Relaxed structures from a DFT study of interstitial H near the interface of amorphous HfO2 on amorphous InGaZnO4

They can include metastable forms and reference structures, such as a clean host or a free molecule. Learned potentials proposed many of the starting structures, and made any amorphous part.

A periodic cell (Ga20HHf40In20O160Zn20, charge +1), relaxed in r2SCAN:
261
Lattice="11 0 0 0 11 0 0 0 26.3517" pbc="T T T"
O 7.886 1.053 0.046
O 6.067 8.401 0.106
In 1.733 9.315 0.246
O 4.394 5.706 0.438
O 5.191 0.084 0.456
Ga 0.876 4.341 0.713
O 3.452 8.268 0.666
In 9.543 2.163 0.892
O 10.383 5.598 0.884
Zn 5.242 2.024 0.991
O 0.217 7.965 1.123
O 7.638 9.789 1.529
Zn 6.985 7.503 1.599
O 7.19 5.432 1.688
In 4.851 9.572 1.823
In 1.889 1.047 1.909
In 9.703 9.566 1.863
O 0.748 10.302 1.85
O 0.753 2.844 1.977
O 1.851 5.368 1.983
Zn 7.275 0.606 2.067
O 3.666 2.159 2.192
Ga 9.003 5.517 2.235
In 3.648 6.603 2.207
O 6.63 2.43 2.346
O 8.794 7.464 2.303
Ga 0.663 6.774 2.477
O 9.262 0.866 2.648
O 9.231 3.668 2.641
O 5.367 7.753 2.787
O 3.207 10.451 2.829
Zn 2.96 3.78 2.895
Zn 6.195 4.215 2.893
O 1.997 7.834 3.129
O 5.852 10.867 3.397
O 4.515 4.889 3.466
O 10.466 5.937 3.642
Ga 1.621 9.622 3.579
Zn 4.235 0.944 3.712
Zn 8.15 2.457 3.843
In 0.108 3.848 3.787
O 10.338 9.299 3.929
O 1.23 0.626 4.096
O 7.669 5.993 4.531
In 9.126 7.611 4.517
In 10.195 0.387 4.594
O 2 3.998 4.583
In 5.792 7.186 4.758
Ga 6.838 10.384 4.844
O 6.779 3.269 5.03
O 3.676 6.821 4.959
O 7.293 8.656 4.992
O 8.171 0.681 5.23
O 10.198 2.643 5.194
O 3.743 1.737 5.393
O 2.068 9.441 5.441
In 3.651 4.804 5.554
Ga 7.269 4.812 5.886
In 2.024 0.632 6.091
Zn 5.433 2.166 6.062
Ga 2.999 8.015 6.131
O 5.975 0.088 6.336
O 5.641 5.597 6.324
O 9.918 7.531 6.475
O 10.961 10.754 6.499
O 4.757 8.469 6.727
Zn 0.39 8.814 6.762
Ga 10.631 3.065 6.939
Ga 7.735 0.983 7.081
O 0.076 4.777 7.424
O 8.34 4.899 7.39
O 1.821 7.449 7.412
Ga 4.875 10.143 7.477
O 0.995 1.933 7.61
O 3.277 4.497 7.581
Ga 9.764 6.106 7.575
O 6.459 2.251 7.706
Zn 5.551 6.955 7.729
O 3.143 10.737 7.716
O 9.189 2.175 7.762
Zn 1.742 5.622 8.081
O 8.451 10.606 8.08
In 10.395 0.406 8.44
O 7.195 7.257 8.691
O 0.59 9.553 8.839
In 7.799 3.471 8.917
O 5.739 10.401 9.062
Zn 2.019 2.28 9.163
In 7.559 9.181 9.246
Ga 4.196 4.529 9.257
O 4.507 6.436 9.266
O 10.255 6.684 9.322
Ga 2.374 10.001 9.256
Zn 5.494 1.392 9.429
O 3.927 2.672 9.554
O 6.094 4.468 10.012
O 3.633 8.902 10.009
O 2.388 5.401 10.106
Ga 10.893 8.342 10.059
O 2.15 0.468 10.296
O 7.165 1.967 10.274
O 10.077 0.934 10.414
Ga 3.147 7.139 10.542
O 9.05 3.964 10.565
In 6.322 6.58 10.551
O 9.266 9.028 10.6
Ga 9.636 5.691 10.76
O 1.32 2.753 10.947
O 1.378 7.905 11.076
O 6.496 8.756 11.097
Ga 4.929 9.841 11.088
In 8.288 0.643 11.346
O 5.068 0.672 11.315
Zn 0.636 0.615 11.553
In 3.385 1.827 11.57
Ga 1.703 4.407 11.616
O 8.182 6.403 11.627
Zn 6.705 3.311 11.694
O 0.003 5.229 11.91
O 4.541 6.742 11.889
O 3.486 3.909 12.128
In 9.844 3.219 12.425
In 8.547 8.436 12.525
O 0.26 9.954 12.557
O 4.251 9.413 12.778
O 7.911 2.167 12.885
Ga 4.437 5.22 12.889
Ga 1.044 8.337 12.951
O 8.043 10.496 13.014
O 6.158 4.51 13.14
O 10.762 1.56 13.199
O 2.635 1.018 13.331
O 2.013 6.685 13.413
O 10.376 7.49 13.399
Zn 5.525 8.228 13.472
O 1.19 3.922 13.593
Zn 7.738 5.738 13.653
O 7.228 7.59 13.853
Zn 10.236 10.718 13.93
O 9.43 4.587 14.017
Hf 0.24 5.726 14.076
Zn 3.296 10.326 14.127
Hf 1.412 2.12 14.458
Hf 7.384 0.949 14.602
O 4.214 5.492 14.726
O 1.857 8.855 14.713
O 5.624 2.251 15.065
Hf 2.98 7.145 15.241
O 4.715 8.196 15.313
Hf 5.654 4.228 15.4
O 8.939 10.871 15.372
O 0.645 0.309 15.511
O 7.359 5.156 15.622
O 8.382 2.335 15.724
O 6.061 10.818 15.705
O 1.506 5.757 15.806
H 9.407 6.901 15.778
O 2.846 2.625 15.853
O 0.052 2.774 15.929
O 10.03 6.175 15.941
O 3.316 10.731 16.036
Hf 9.156 4.177 16.196
Hf 4.501 1.255 16.521
Hf 9.978 1.127 16.563
Hf 1.344 9.765 16.689
Hf 5.872 9.016 16.754
O 7.6 8.098 16.868
O 2.441 7.863 17.125
O 10.822 8.296 17.141
O 5.388 4.269 17.34
Hf 1.739 3.361 17.479
O 10.88 4.433 17.553
Hf 0.678 6.498 17.558
O 8.302 4.617 17.936
O 5.14 7.393 17.898
O 10.469 10.63 17.853
O 5.822 1.456 18.027
Hf 6.736 6.078 18.198
Hf 9.049 8.792 18.168
O 9.344 2.057 18.262
O 3.44 2.27 18.259
O 2.253 10.293 18.337
O 5.119 9.902 18.497
O 2.119 5.151 18.551
O 7.971 10.443 18.572
O 0.99 2.042 18.696
Hf 3.563 8.504 19.007
Hf 5.189 3.194 19.155
O 8.108 7.193 19.183
Hf 9.869 3.857 19.29
O 10.592 6.082 19.33
Hf 9.647 0.516 19.632
O 1.635 7.738 19.606
Hf 2.539 0.851 19.691
O 5.837 5.26 19.721
Hf 6.302 0.25 19.756
O 9.981 8.826 19.997
O 6.823 2.475 20.146
O 4.535 1.263 20.362
Hf 1.419 5.761 20.424
O 8.625 4.799 20.514
O 0.472 0.166 20.596
O 4.247 7.572 20.635
O 2.983 9.909 20.593
O 0.45 4.045 20.732
O 9.666 2.275 20.752
O 4.134 3.822 20.789
O 8.119 0.186 20.932
Hf 9.268 6.718 20.916
Hf 0.777 9.119 21.036
O 2.252 1.981 21.399
O 5.983 9.921 21.424
Hf 4.688 5.702 21.615
Hf 7.558 3.515 21.709
O 0.195 7.009 21.746
O 7.891 7.83 21.847
Hf 0.366 2.249 21.887
O 2.572 5.937 22.021
Hf 4.123 2.325 22.327
O 6.536 5.179 22.284
Hf 4.177 9.216 22.252
Hf 7.901 9.778 22.393
O 2.078 8.691 22.585
O 10.086 9.535 22.558
O 4.029 0.21 22.829
O 6.167 2.409 22.85
O 8.986 5.663 22.848
O 5.096 7.375 23.071
O 4.167 4.279 23.216
O 8.719 2.9 23.252
O 0.598 0.817 23.443
O 0.415 3.405 23.518
Hf 1.537 6.977 23.483
Hf 7.261 6.716 23.553
O 8.522 0.109 24.001
O 7.259 8.757 24.109
O 3.261 2.104 24.288
Hf 9.689 4.429 24.348
Hf 10.4 10.412 24.372
O 3.968 9.252 24.492
O 6.123 0.303 24.555
Hf 7.306 1.997 24.573
O 0.103 6.02 24.608
O 2.962 6.338 24.712
Hf 4.125 0.23 24.865
O 5.901 5.839 24.88
O 0.624 8.621 24.884
Hf 1.203 2.056 25.002
Hf 4.007 4.348 25.186
O 8.496 6.334 25.253
Hf 4.596 7.417 25.32
O 8.236 3.606 25.605
O 5.572 3.056 25.716
Hf 7.274 10.024 25.786
O 10.797 0.798 25.914
O 10.744 3.341 25.916
Hf 10.156 7.271 25.874
O 9.305 9.246 25.898
O 2.264 3.682 26.006
O 2.384 0.378 26.107
Zn 6.861 4.834 26.242

A periodic cell (Ga20HHf40In20O160Zn20, charge +1), relaxed in r2SCAN:
261
Lattice="11 0 0 0 11 0 0 0 26.3517" pbc="T T T"
O 7.878 1.052 0.054
O 6.055 8.404 0.104
In 1.725 9.321 0.238
O 4.381 5.711 0.433
O 5.184 0.091 0.463
Ga 0.868 4.345 0.716
O 3.44 8.273 0.666
In 9.536 2.166 0.892
O 10.376 5.603 0.878
Zn 5.232 2.03 0.994
O 0.211 7.969 1.121
O 7.63 9.787 1.531
Zn 6.978 7.507 1.593
O 7.183 5.436 1.683
In 4.843 9.574 1.821
In 1.885 1.051 1.908
In 9.697 9.57 1.859
O 0.744 10.305 1.851
O 0.748 2.847 1.98
O 1.842 5.371 1.989
Zn 7.264 0.605 2.066
O 3.659 2.163 2.199
Ga 8.997 5.519 2.228
In 3.639 6.607 2.2
O 8.785 7.464 2.303
O 6.621 2.432 2.352
Ga 0.656 6.781 2.478
O 9.225 3.673 2.641
O 9.253 0.873 2.651
O 5.358 7.753 2.784
O 3.204 10.454 2.832
Zn 2.954 3.787 2.898
Zn 6.187 4.22 2.884
O 1.992 7.835 3.136
O 5.848 10.868 3.403
O 4.513 4.895 3.469
O 10.46 5.94 3.64
Ga 1.619 9.626 3.578
Zn 4.231 0.947 3.714
Zn 8.144 2.456 3.836
In 0.103 3.853 3.787
O 10.33 9.304 3.926
O 1.229 0.626 4.099
O 7.663 5.989 4.533
In 9.117 7.614 4.509
In 10.194 0.389 4.593
O 1.995 3.997 4.589
In 5.786 7.175 4.748
Ga 6.835 10.381 4.847
O 6.784 3.26 5.04
O 3.672 6.817 4.969
O 7.282 8.65 4.992
O 8.171 0.674 5.233
O 10.203 2.643 5.195
O 3.744 1.736 5.4
O 2.063 9.442 5.444
In 3.647 4.799 5.561
Ga 7.267 4.808 5.888
In 2.026 0.63 6.095
Zn 5.437 2.163 6.064
Ga 2.995 8.017 6.133
O 5.98 0.087 6.345
O 5.635 5.585 6.325
O 9.923 7.535 6.461
O 10.962 10.758 6.502
O 4.75 8.475 6.728
Zn 0.39 8.818 6.761
Ga 10.641 3.061 6.937
Ga 7.74 0.982 7.082
O 0.08 4.775 7.424
O 8.338 4.906 7.396
O 1.822 7.453 7.421
Ga 4.881 10.142 7.485
O 1.002 1.933 7.619
O 3.269 4.494 7.594
Ga 9.771 6.107 7.554
O 6.461 2.249 7.712
Zn 5.54 6.958 7.711
O 3.15 10.738 7.725
O 9.195 2.175 7.759
Zn 1.742 5.628 8.085
O 8.459 10.61 8.087
In 10.403 0.41 8.444
O 7.186 7.274 8.665
O 0.603 9.562 8.845
In 7.806 3.462 8.916
O 5.744 10.394 9.074
Zn 2.022 2.277 9.177
Ga 4.186 4.523 9.269
O 4.508 6.432 9.261
O 10.292 6.699 9.292
In 7.569 9.185 9.252
Ga 2.389 9.999 9.266
Zn 5.503 1.385 9.434
O 3.933 2.667 9.569
O 6.095 4.457 10.044
O 3.647 8.902 10.032
O 2.408 5.392 10.135
Ga 10.904 8.355 10.066
O 2.163 0.463 10.31
O 7.194 1.934 10.261
O 10.101 0.942 10.42
O 9.071 3.96 10.545
In 6.32 6.589 10.511
Ga 3.152 7.138 10.551
O 9.274 9.039 10.605
Ga 9.695 5.676 10.706
O 1.335 2.755 10.964
O 1.389 7.906 11.08
O 6.512 8.745 11.114
Ga 4.948 9.841 11.111
O 5.083 0.676 11.328
In 8.317 0.613 11.352
O 8.22 6.43 11.518
Zn 0.649 0.588 11.567
In 3.389 1.816 11.585
Zn 6.699 3.256 11.682
Ga 1.718 4.404 11.654
O 0.004 5.214 11.905
O 4.565 6.732 11.895
O 3.504 3.893 12.166
In 9.894 3.209 12.396
In 8.571 8.424 12.55
O 0.257 9.947 12.578
O 4.301 9.413 12.808
O 7.916 2.149 12.868
Ga 4.474 5.207 12.885
Ga 1.046 8.331 12.963
O 8.082 10.468 13.029
O 10.763 1.544 13.193
O 6.209 4.489 13.164
O 2.636 1.006 13.344
Zn 7.847 5.64 13.329
O 10.379 7.474 13.348
O 2.012 6.691 13.443
Zn 5.549 8.179 13.476
O 1.158 3.908 13.595
O 7.24 7.429 13.83
Zn 10.211 10.726 13.938
O 9.362 4.581 13.975
Hf 0.234 5.727 14.117
Zn 3.314 10.316 14.151
Hf 1.405 2.102 14.472
Hf 7.378 1.02 14.618
O 4.251 5.475 14.723
O 1.861 8.863 14.724
O 5.599 2.296 15.049
Hf 2.987 7.152 15.266
O 4.745 8.181 15.312
Hf 5.674 4.259 15.396
H 7.346 6.44 15.36
O 8.918 10.939 15.385
O 0.64 0.339 15.525
O 8.336 2.439 15.713
O 6.055 10.864 15.704
O 7.267 5.54 15.781
O 1.645 5.678 15.825
O 2.837 2.616 15.856
O 0.012 2.817 15.9
O 10.198 6.038 15.891
O 3.343 10.73 16.059
Hf 9.282 4.266 16.209
Hf 4.5 1.282 16.528
Hf 9.96 1.17 16.578
Hf 1.31 9.763 16.708
Hf 5.823 9.078 16.777
O 7.529 8.139 16.865
O 2.41 7.873 17.127
O 10.809 8.285 17.118
O 5.404 4.255 17.307
Hf 1.774 3.372 17.497
Hf 0.612 6.447 17.454
O 10.893 4.36 17.637
O 10.463 10.628 17.815
O 8.311 4.617 17.906
O 5.112 7.418 17.908
O 5.832 1.472 18.029
Hf 9.041 8.793 18.123
Hf 6.736 6.122 18.173
O 9.317 2.013 18.294
O 3.46 2.298 18.269
O 2.236 10.288 18.348
O 5.09 9.931 18.527
O 2.115 5.165 18.553
O 7.953 10.437 18.557
O 1.011 2.003 18.656
Hf 3.536 8.511 19.022
Hf 5.213 3.21 19.165
O 8.112 7.213 19.166
Hf 9.827 3.804 19.309
O 10.577 6.131 19.303
Hf 9.655 0.448 19.648
Hf 2.545 0.853 19.692
O 5.825 5.274 19.684
O 1.645 7.782 19.666
Hf 6.303 0.258 19.759
O 9.969 8.95 19.962
O 6.836 2.498 20.166
O 4.547 1.28 20.369
Hf 1.38 5.785 20.382
O 8.597 4.799 20.498
O 0.499 0.184 20.606
O 4.25 7.59 20.648
O 2.988 9.931 20.607
O 0.416 4.052 20.717
O 9.675 2.234 20.761
O 4.15 3.83 20.791
O 8.106 0.181 20.93
Hf 9.252 6.701 20.901
Hf 0.774 9.135 21.042
O 2.257 2.007 21.387
O 5.978 9.926 21.436
Hf 4.661 5.716 21.6
Hf 7.543 3.542 21.74
O 0.153 7.031 21.739
O 7.899 7.828 21.846
Hf 0.369 2.253 21.882
O 2.54 5.937 21.991
Hf 4.119 2.337 22.326
O 6.507 5.202 22.272
Hf 4.173 9.228 22.258
Hf 7.895 9.778 22.394
O 2.072 8.693 22.593
O 10.074 9.553 22.559
O 4.022 0.226 22.835
O 8.952 5.626 22.835
O 6.158 2.428 22.868
O 5.082 7.384 23.082
O 4.145 4.293 23.211
O 8.712 2.894 23.262
O 0.598 0.822 23.445
O 0.407 3.409 23.519
Hf 1.525 6.971 23.461
Hf 7.246 6.72 23.551
O 8.511 0.111 24.008
O 7.251 8.758 24.109
O 3.256 2.121 24.294
Hf 9.681 4.429 24.351
Hf 10.394 10.419 24.372
O 3.959 9.266 24.501
O 6.116 0.307 24.56
Hf 7.304 1.995 24.58
O 0.088 6.025 24.595
O 2.947 6.344 24.703
Hf 4.118 0.242 24.868
O 5.891 5.841 24.878
O 0.61 8.629 24.883
Hf 1.195 2.064 25.002
Hf 3.995 4.349 25.181
O 8.492 6.34 25.241
Hf 4.582 7.42 25.314
O 8.23 3.607 25.614
O 5.562 3.064 25.723
Hf 7.266 10.024 25.786
O 10.788 0.804 25.916
O 10.737 3.344 25.919
Hf 10.15 7.277 25.867
O 9.296 9.25 25.901
O 2.254 3.69 26.01
O 2.376 0.388 26.11
Zn 6.844 4.83 26.24

A periodic cell (Ga20HHf40In20O160Zn20, charge +1), relaxed in r2SCAN:
261
Lattice="11 0 0 0 11 0 0 0 26.3517" pbc="T T T"
O 7.862 1.049 0.051
O 6.039 8.405 0.102
In 1.708 9.319 0.232
O 4.362 5.709 0.432
O 5.167 0.09 0.463
Ga 0.855 4.337 0.714
O 3.425 8.271 0.666
In 9.524 2.159 0.886
O 10.369 5.603 0.887
Zn 5.22 2.027 0.989
O 0.198 7.968 1.118
O 7.623 9.783 1.527
Zn 6.97 7.511 1.591
O 7.173 5.438 1.676
In 4.831 9.571 1.818
In 1.877 1.047 1.907
In 9.688 9.562 1.863
O 0.733 10.301 1.853
O 0.735 2.841 1.98
O 1.832 5.364 1.989
Zn 7.253 0.6 2.061
O 3.649 2.162 2.2
Ga 8.984 5.52 2.237
In 3.625 6.608 2.199
O 8.776 7.464 2.31
O 6.605 2.429 2.351
Ga 0.643 6.774 2.471
O 9.214 3.672 2.642
O 9.239 0.874 2.654
O 5.349 7.751 2.783
O 3.196 10.451 2.835
Zn 2.945 3.785 2.9
Zn 6.172 4.221 2.866
O 1.978 7.83 3.135
O 5.844 10.863 3.405
O 4.505 4.897 3.47
O 10.453 5.939 3.645
Ga 1.613 9.621 3.582
Zn 4.228 0.946 3.712
Zn 8.129 2.454 3.828
In 0.096 3.853 3.785
O 10.322 9.301 3.935
O 1.223 0.62 4.102
O 7.662 5.985 4.522
In 9.117 7.609 4.522
In 10.188 0.391 4.596
O 1.989 3.999 4.593
In 5.782 7.174 4.747
Ga 6.831 10.377 4.851
O 6.78 3.254 5.045
O 3.669 6.823 4.975
O 7.279 8.646 5.001
O 8.168 0.67 5.24
O 10.203 2.646 5.201
O 3.742 1.735 5.399
O 2.061 9.437 5.452
In 3.646 4.803 5.558
Ga 7.268 4.806 5.879
In 2.024 0.63 6.095
Zn 5.434 2.157 6.067
Ga 2.997 8.016 6.15
O 5.644 5.595 6.326
O 5.98 0.079 6.353
O 9.917 7.531 6.483
O 10.957 10.762 6.507
O 4.752 8.464 6.752
Zn 0.385 8.822 6.754
Ga 10.641 3.068 6.94
Ga 7.741 0.978 7.087
O 0.079 4.777 7.449
O 8.342 4.903 7.385
O 1.815 7.456 7.432
Ga 4.884 10.136 7.497
O 1.001 1.935 7.619
O 3.285 4.513 7.593
Ga 9.765 6.107 7.585
O 6.461 2.243 7.714
Zn 5.564 6.951 7.73
O 3.158 10.75 7.726
O 9.197 2.179 7.768
Zn 1.747 5.627 8.091
O 8.459 10.612 8.103
In 10.402 0.416 8.455
O 7.213 7.255 8.701
O 0.607 9.568 8.844
In 7.808 3.474 8.907
O 5.758 10.385 9.085
Zn 2.018 2.296 9.174
Ga 4.205 4.532 9.269
O 4.533 6.446 9.288
O 10.244 6.686 9.341
In 7.574 9.176 9.263
Ga 2.388 10.012 9.26
Zn 5.514 1.404 9.429
O 3.929 2.673 9.553
O 6.108 4.47 10.002
Ga 10.928 8.335 10.046
O 3.655 8.912 10
O 2.42 5.417 10.12
O 2.156 0.472 10.313
O 7.201 1.957 10.264
O 10.092 0.96 10.437
In 6.349 6.572 10.548
Ga 3.175 7.156 10.543
O 8.986 4.013 10.603
O 9.297 9.037 10.576
Ga 9.639 5.716 10.803
O 1.311 2.779 10.946
O 1.41 7.91 11.074
O 6.513 8.736 11.149
Ga 4.956 9.858 11.073
O 5.095 0.687 11.302
In 8.296 0.621 11.357
Zn 0.648 0.559 11.564
In 3.402 1.823 11.571
Ga 1.732 4.423 11.626
Zn 6.782 3.301 11.685
O 8.195 6.471 11.7
O 0.023 5.223 11.897
O 4.597 6.761 11.93
O 3.526 3.908 12.101
In 9.946 3.177 12.353
In 8.696 8.482 12.537
O 0.227 9.903 12.557
O 4.245 9.438 12.748
O 7.969 2.139 12.876
Ga 4.478 5.198 12.881
Ga 1.08 8.311 12.962
O 8.051 10.456 13.018
O 6.212 4.516 13.102
O 10.834 1.534 13.193
O 2.682 1.002 13.335
O 2.039 6.679 13.434
O 10.406 7.463 13.37
Zn 5.479 8.185 13.399
O 1.24 3.913 13.567
Zn 7.841 5.636 13.597
O 9.463 4.525 13.944
O 7.297 7.605 13.942
Zn 10.347 10.727 13.996
Hf 0.257 5.69 14.118
Zn 3.329 10.315 14.155
Hf 1.468 2.127 14.455
Hf 7.452 0.975 14.615
O 4.279 5.494 14.706
O 1.883 8.851 14.714
H 7.468 7.79 14.902
O 5.681 2.268 15.054
Hf 3.01 7.123 15.258
O 4.766 8.181 15.258
Hf 5.699 4.233 15.399
O 9.007 10.893 15.375
O 0.713 0.311 15.525
O 7.385 5.197 15.568
O 8.453 2.352 15.717
O 6.107 10.85 15.697
O 2.907 2.615 15.841
O 1.663 5.649 15.818
O 0.122 2.796 15.906
O 10.207 6.01 15.879
O 3.421 10.686 16.067
Hf 9.206 4.259 16.173
Hf 4.535 1.274 16.51
Hf 10.033 1.169 16.581
O 7.562 8.242 16.673
Hf 1.322 9.718 16.706
Hf 5.798 9.088 16.757
O 2.435 7.853 17.119
O 10.82 8.26 17.096
O 5.421 4.281 17.337
Hf 0.597 6.404 17.435
Hf 1.762 3.347 17.469
O 10.874 4.332 17.632
O 10.455 10.593 17.818
O 8.286 4.613 17.911
O 5.142 7.4 17.876
O 5.834 1.458 18.031
Hf 9.03 8.793 18.063
Hf 6.679 6.042 18.199
O 9.323 1.995 18.286
O 3.457 2.281 18.26
O 2.241 10.259 18.338
O 2.097 5.144 18.542
O 5.09 9.908 18.539
O 1.013 1.945 18.601
O 7.94 10.416 18.559
Hf 3.529 8.496 19.022
O 8.081 7.222 19.074
Hf 5.188 3.185 19.17
Hf 9.796 3.808 19.292
O 10.564 6.113 19.286
Hf 9.631 0.443 19.634
Hf 2.534 0.836 19.673
O 5.806 5.262 19.728
O 1.638 7.766 19.659
Hf 6.29 0.236 19.759
O 9.948 8.873 19.943
O 6.824 2.5 20.163
O 4.538 1.271 20.364
Hf 1.36 5.766 20.369
O 8.573 4.821 20.489
O 0.472 0.159 20.587
O 4.238 7.569 20.642
O 2.98 9.916 20.597
O 0.404 4.028 20.695
O 9.652 2.23 20.751
O 4.125 3.817 20.793
Hf 9.232 6.737 20.848
O 8.09 0.167 20.926
Hf 0.75 9.112 21.024
O 2.237 1.982 21.37
O 5.958 9.916 21.437
Hf 4.632 5.704 21.62
Hf 7.531 3.549 21.733
O 0.129 7.016 21.725
O 7.862 7.819 21.823
Hf 0.349 2.241 21.868
O 2.513 5.922 21.987
Hf 4.099 2.325 22.322
O 6.482 5.191 22.286
Hf 4.151 9.22 22.255
Hf 7.874 9.767 22.389
O 10.049 9.536 22.547
O 2.049 8.681 22.579
O 4.006 0.216 22.831
O 8.932 5.621 22.83
O 6.14 2.423 22.861
O 5.056 7.379 23.082
O 4.12 4.282 23.216
O 8.695 2.884 23.251
O 0.579 0.811 23.436
O 0.389 3.398 23.507
Hf 7.236 6.709 23.542
Hf 1.504 6.961 23.453
O 8.494 0.101 24.004
O 7.24 8.745 24.104
O 3.233 2.106 24.286
Hf 9.665 4.422 24.335
Hf 10.378 10.408 24.36
O 3.934 9.261 24.499
O 6.1 0.297 24.557
Hf 7.286 1.989 24.569
O 0.072 6.017 24.591
O 2.928 6.343 24.698
Hf 4.102 0.235 24.866
O 5.877 5.841 24.877
O 0.594 8.621 24.876
Hf 1.176 2.057 24.993
Hf 3.98 4.346 25.186
O 8.477 6.332 25.243
Hf 4.564 7.417 25.311
O 8.214 3.6 25.6
O 5.545 3.058 25.717
Hf 7.258 10.018 25.78
O 10.771 0.795 25.906
O 10.723 3.341 25.915
Hf 10.136 7.269 25.865
O 9.283 9.242 25.895
O 2.24 3.68 26.007
O 2.361 0.383 26.111
Zn 6.847 4.838 26.228
